Relaxed point defects in MnFeSi2 (P21)

Each is one defect in a periodic cell, named by the atoms that it adds and removes. Nearby atoms may have rearranged, and its site needn't be the most stable one. Unless it was free, the lattice is the bulk crystal's, which may come from another functional.

One Mn vacancy (Fe18Mn17Si36, net moment 53.4 μB), relaxed in r2SCAN:
71
Lattice="4.4851 -9.0019 0.0258 -0.0359 4.5009 -8.9978 8.9882 0 4.5505" pbc="T T T"
Mn 3.871 -1.618 -8.493
Fe 1.569 3.86 -7.245
Si 5.119 -3.047 -7.029
Si 3.732 -0.763 -6.256
Si 3.709 3.859 -6.309
Fe 7.318 -2.843 -6.203
Fe 2.836 1.65 -6.165
Mn 5.081 0.616 -4.975
Si 5.917 -5.925 -4.94
Mn 9.585 -3.876 -4.909
Si 5.95 -1.616 -4.925
Si 10.494 -1.543 -4.869
Mn 9.562 0.629 -4.929
Si 6.01 2.945 -4.925
Si 3.05 -3.887 -4.129
Si 7.368 -3.819 -4.063
Mn 8.309 -1.652 -3.978
Si 2.91 0.654 -4.016
Si 7.387 0.683 -4.022
Mn 3.823 2.864 -4.023
Si 11.903 -3.807 -3.94
Mn 3.837 -1.647 -3.947
Mn 8.318 2.886 -3.931
Si 5.206 -7.387 -2.655
Fe 10.586 -5.154 -2.691
Fe 6.145 -5.105 -2.723
Si 5.169 -3.01 -2.7
Fe 1.58 -0.632 -2.737
Fe 6.088 -0.644 -2.742
Fe 10.593 -0.613 -2.696
Si 5.172 1.541 -2.652
Si 9.691 -2.942 -2.619
Si 9.68 1.571 -2.615
Si 3.826 -5.214 -1.885
Si 8.25 -5.23 -1.777
Si 3.756 -0.707 -1.795
Si 8.263 -0.689 -1.802
Fe 2.855 -2.918 -1.731
Fe 7.348 -2.876 -1.692
Fe 11.834 -2.915 -1.676
Fe 2.884 1.587 -1.725
Fe 7.352 1.631 -1.745
Si 12.868 -5.095 -1.616
Mn 5.101 -8.379 -0.473
Mn 5.088 -3.866 -0.467
Mn 5.092 0.632 -0.459
Si 6.069 -6.065 -0.438
Si 10.574 -6.074 -0.368
Mn 9.585 -3.907 -0.431
Si 1.559 -1.563 -0.422
Si 6.012 -1.561 -0.441
Si 10.536 -1.581 -0.388
Mn 9.595 0.621 -0.445
Si 7.403 -8.297 0.524
Mn 8.378 -6.117 0.548
Mn 12.831 -6.148 0.548
Si 2.941 -3.799 0.484
Si 7.416 -3.816 0.502
Mn 3.865 -1.627 0.522
Mn 8.337 -1.6 0.519
Si 7.404 0.745 0.492
Fe 6.062 -5.131 1.767
Fe 10.587 -5.082 1.808
Fe 6.103 -0.615 1.754
Si 9.669 -7.444 1.9
Si 5.182 -2.931 1.859
Si 9.668 -2.929 1.873
Si 8.255 -5.187 2.713
Si 8.256 -0.685 2.721
Fe 7.357 -2.878 2.798
Fe 11.83 -7.351 2.877

One Fe vacancy (Fe17Mn18Si36, net moment 54.2 μB), relaxed in r2SCAN:
71
Lattice="4.4851 -9.0019 0.0258 -0.0359 4.5009 -8.9978 8.9882 0 4.5505" pbc="T T T"
Mn 3.868 -1.641 -8.49
Fe 1.583 3.883 -7.272
Si 5.21 -2.918 -7.131
Si 3.785 -0.691 -6.343
Si 3.743 3.833 -6.285
Fe 2.853 1.63 -6.241
Fe 7.322 -2.849 -6.143
Mn 5.051 0.615 -4.983
Si 6.012 2.908 -4.952
Si 6.021 -6.065 -4.931
Mn 5.113 -3.864 -4.927
Mn 9.602 -3.874 -4.936
Si 10.535 -1.554 -4.903
Si 6.042 -1.494 -4.918
Mn 9.565 0.611 -4.922
Si 7.336 0.673 -4.07
Si 2.926 -3.79 -4.033
Si 7.45 -3.796 -4.002
Si 11.904 -3.813 -3.974
Mn 3.869 -1.615 -3.993
Mn 8.363 -1.606 -3.976
Si 2.908 0.695 -4.044
Mn 8.324 2.847 -3.961
Mn 3.85 2.875 -3.988
Fe 6.123 -5.095 -2.766
Fe 1.593 -0.629 -2.761
Si 5.187 -7.419 -2.658
Fe 10.562 -5.14 -2.721
Fe 6.09 -0.657 -2.688
Fe 10.564 -0.602 -2.708
Si 5.172 1.512 -2.682
Si 5.186 -2.939 -2.584
Si 9.692 -2.939 -2.628
Si 9.659 1.576 -2.611
Si 3.809 -5.191 -1.806
Si 8.269 -5.237 -1.76
Si 12.75 -5.155 -1.773
Si 3.757 -0.696 -1.806
Si 8.248 -0.678 -1.783
Fe 7.331 -7.4 -1.701
Fe 2.845 -2.861 -1.694
Fe 7.406 -2.892 -1.676
Fe 11.84 -2.859 -1.663
Fe 7.325 1.652 -1.701
Mn 5.132 -8.345 -0.459
Mn 5.11 -3.889 -0.45
Mn 5.1 0.614 -0.471
Si 10.49 -6.052 -0.394
Mn 9.567 -3.854 -0.426
Si 1.523 -1.557 -0.44
Si 6.028 -1.604 -0.416
Si 10.519 -1.541 -0.407
Mn 9.588 0.634 -0.445
Si 6.13 -5.969 -0.342
Si 7.422 -8.222 0.549
Mn 8.376 -6.105 0.525
Mn 12.821 -6.12 0.533
Si 2.988 -3.836 0.477
Mn 3.85 -1.611 0.535
Mn 8.342 -1.645 0.535
Si 7.427 0.694 0.493
Si 7.301 -3.944 0.59
Fe 10.633 -5.111 1.787
Si 5.286 -3.055 1.813
Fe 6.096 -0.611 1.751
Si 9.657 -7.411 1.89
Si 9.676 -2.954 1.892
Si 8.199 -5.161 2.622
Si 8.262 -0.707 2.732
Fe 11.863 -7.384 2.826
Fe 7.392 -2.886 2.766

One Si vacancy (Fe18Mn18Si35, net moment 60.5 μB), relaxed in r2SCAN:
71
Lattice="4.4851 -9.0019 0.0258 -0.0359 4.5009 -8.9978 8.9882 0 4.5505" pbc="T T T"
Mn 3.812 -1.633 -8.501
Fe 1.584 3.864 -7.262
Si 5.156 -2.954 -7.155
Si 3.716 -0.694 -6.297
Si 3.768 3.812 -6.314
Fe 7.319 -2.895 -6.202
Fe 2.823 1.646 -6.208
Mn 5.094 -3.862 -4.951
Si 6.023 -1.517 -4.97
Mn 5.075 0.637 -4.977
Mn 9.566 0.614 -4.964
Si 6.007 -6.055 -4.913
Mn 9.557 -3.882 -4.929
Si 10.458 -1.578 -4.931
Si 6.029 2.948 -4.918
Si 2.901 -3.798 -4.056
Si 7.377 0.687 -4.059
Si 7.421 -3.81 -3.987
Si 11.866 -3.835 -3.972
Mn 3.867 -1.635 -3.986
Mn 8.289 -1.599 -4.006
Si 2.922 0.669 -4.028
Mn 3.852 2.867 -3.99
Mn 8.34 2.871 -3.946
Fe 1.573 -0.644 -2.769
Si 5.194 -7.429 -2.651
Fe 10.547 -5.156 -2.689
Fe 6.095 -5.111 -2.736
Fe 6.102 -0.626 -2.728
Fe 10.564 -0.622 -2.722
Si 5.188 -2.935 -2.626
Si 9.688 -2.936 -2.635
Si 5.17 1.537 -2.641
Si 9.651 1.537 -2.615
Si 3.807 -5.185 -1.81
Si 8.24 -5.211 -1.775
Si 12.726 -5.181 -1.76
Si 3.768 -0.678 -1.821
Si 8.27 -0.705 -1.787
Fe 7.35 -7.387 -1.706
Fe 2.845 -2.863 -1.727
Fe 7.36 -2.877 -1.671
Fe 11.849 -2.891 -1.694
Fe 7.343 1.619 -1.697
Mn 5.094 -8.369 -0.466
Mn 9.577 -3.905 -0.457
Si 1.522 -1.548 -0.473
Si 6.033 -6.065 -0.422
Si 10.509 -6.075 -0.381
Mn 5.117 -3.868 -0.436
Si 6.042 -1.555 -0.409
Si 10.526 -1.585 -0.417
Mn 5.093 0.619 -0.437
Mn 9.591 0.622 -0.43
Si 7.408 -8.294 0.487
Mn 12.831 -6.12 0.549
Si 2.946 -3.812 0.471
Mn 3.846 -1.619 0.487
Mn 8.364 -1.6 0.538
Si 7.421 0.707 0.508
Mn 8.326 -6.076 0.608
Si 7.448 -3.797 0.553
Fe 10.672 -5.153 1.808
Fe 6.06 -5.118 1.755
Si 9.628 -3.041 1.845
Fe 6.11 -0.606 1.775
Si 9.68 -7.402 1.938
Si 5.177 -2.912 1.865
Si 8.273 -0.698 2.731
Fe 11.883 -7.374 2.845
Fe 7.376 -2.868 2.79
